Relaxed crystal structures

LuCo3Be2 (P6/mmm), relaxed in r2SCAN:
{"group": "P6/mmm", "cell": {"a": 4.803, "c": 3.638}, "sites": [["Lu", "1a", 0, 0, 0], ["Co", "3g", 0.5, 0, 0.5], ["Be", "2c", "1/3", "2/3", 0]]}

Lu2Co11Zn6 (R-3m), relaxed in r2SCAN:
{"group": "R-3m", "cell": {"a": 8.463, "c": 12.286}, "sites": [["Lu", "6c", 0, 0, 0.3318], ["Co", "6c", 0, 0, 0.0951], ["Co", "9d", 0.5, 0, 0.5], ["Co", "18f", 0.2833, 0, 0], ["Zn", "18h", 0.5001, 0.4999, 0.1471]]}

Lu2Co11Ni6 (R-3m), relaxed in r2SCAN:
{"group": "R-3m", "cell": {"a": 8.246, "c": 11.854}, "sites": [["Lu", "6c", 0, 0, 0.3467], ["Co", "6c", 0, 0, 0.1006], ["Co", "9d", 0.5, 0, 0.5], ["Co", "18f", 0.2846, 0, 0], ["Ni", "18h", 0.5009, 0.4991, 0.146]]}

LuCo5Pt4 (I4/mmm), relaxed in r2SCAN:
{"group": "I4/mmm", "cell": {"a": 4.037, "c": 33.79}, "sites": [["Pt", "4c", 0, 0.5, 0], ["Lu", "4e", 0, 0, 0.06], ["Pt", "4e", 0, 0, 0.4394], ["Pt", "8g", 0, 0.5, 0.1219], ["Co", "4e", 0, 0, 0.1716], ["Co", "4e", 0, 0, 0.3286], ["Co", "8g", 0, 0.5, 0.2088], ["Co", "4e", 0, 0, 0.2497]]}

LuCo5Pd4 (I4/mmm), relaxed in r2SCAN:
{"group": "I4/mmm", "cell": {"a": 4.009, "c": 34.029}, "sites": [["Pd", "4c", 0, 0.5, 0], ["Lu", "4e", 0, 0, 0.0593], ["Pd", "4e", 0, 0, 0.4396], ["Pd", "8g", 0, 0.5, 0.1209], ["Co", "4e", 0, 0, 0.1702], ["Co", "4e", 0, 0, 0.3297], ["Co", "8g", 0, 0.5, 0.2085], ["Co", "4e", 0, 0, 0.2498]]}

Lu3Co14Pd11 (P4/mmm), relaxed in PBEsol:
{"group": "P4/mmm", "cell": {"a": 4.003, "c": 23.299}, "sites": [["Lu", "1a", 0, 0, 0], ["Pd", "1c", 0.5, 0.5, 0], ["Pd", "4i", 0, 0.5, 0.0868], ["Lu", "2g", 0, 0, 0.1718], ["Pd", "2h", 0.5, 0.5, 0.1743], ["Pd", "4i", 0, 0.5, 0.2609], ["Co", "2g", 0, 0, 0.3318], ["Co", "2h", 0.5, 0.5, 0.332], ["Co", "4i", 0, 0.5, 0.3867], ["Co", "2g", 0, 0, 0.444], ["Co", "2h", 0.5, 0.5, 0.4442], ["Co", "2e", 0, 0.5, 0.5]]}

Lu2Co9Pt7 (I4/mmm), relaxed in PBEsol:
{"group": "I4/mmm", "cell": {"a": 4.016, "c": 59.891}, "sites": [["Pt", "4c", 0, 0.5, 0], ["Lu", "4e", 0, 0, 0.0337], ["Pt", "4e", 0, 0, 0.4662], ["Pt", "8g", 0, 0.5, 0.0674], ["Lu", "4e", 0, 0, 0.1009], ["Pt", "4e", 0, 0, 0.3987], ["Pt", "8g", 0, 0.5, 0.1354], ["Co", "4e", 0, 0, 0.1632], ["Co", "4e", 0, 0, 0.337], ["Co", "8g", 0, 0.5, 0.1846], ["Co", "4e", 0, 0, 0.2065], ["Co", "4e", 0, 0, 0.2936], ["Co", "8g", 0, 0.5, 0.2277], ["Co", "4e", 0, 0, 0.25]]}

Lu2Co7Pd5 (I4/mmm), relaxed in r2SCAN:
{"group": "I4/mmm", "cell": {"a": 4.011, "c": 48.613}, "sites": [["Pd", "4c", 0, 0.5, 0], ["Lu", "4e", 0, 0, 0.0416], ["Pd", "4e", 0, 0, 0.4576], ["Pd", "8g", 0, 0.5, 0.0844], ["Lu", "4e", 0, 0, 0.1244], ["Pd", "4e", 0, 0, 0.3721], ["Co", "8g", 0, 0.5, 0.1665], ["Co", "4e", 0, 0, 0.1928], ["Co", "4e", 0, 0, 0.3075], ["Co", "8g", 0, 0.5, 0.2218], ["Co", "4e", 0, 0, 0.2501]]}

Lu2Co9Pt7 (P4/mmm), relaxed in PBEsol:
{"group": "P4/mmm", "cell": {"a": 4.015, "c": 29.946}, "sites": [["Pt", "2f", 0, 0.5, 0], ["Lu", "2g", 0, 0, 0.0672], ["Pt", "2h", 0.5, 0.5, 0.0675], ["Pt", "4i", 0, 0.5, 0.1346], ["Lu", "2g", 0, 0, 0.2016], ["Pt", "2h", 0.5, 0.5, 0.2024], ["Pt", "4i", 0, 0.5, 0.2706], ["Co", "2g", 0, 0, 0.3263], ["Co", "2h", 0.5, 0.5, 0.3259], ["Co", "4i", 0, 0.5, 0.3689], ["Co", "2g", 0, 0, 0.4129], ["Co", "2h", 0.5, 0.5, 0.4127], ["Co", "4i", 0, 0.5, 0.4554], ["Co", "1b", 0, 0, 0.5], ["Co", "1d", 0.5, 0.5, 0.5]]}

LuCo2Sn (Fm-3m), relaxed in r2SCAN:
{"group": "Fm-3m", "cell": {"a": 6.36}, "sites": [["Lu", "4a", 0, 0, 0], ["Sn", "4b", 0.5, 0.5, 0.5], ["Co", "8c", 0.25, 0.25, 0.25]]}
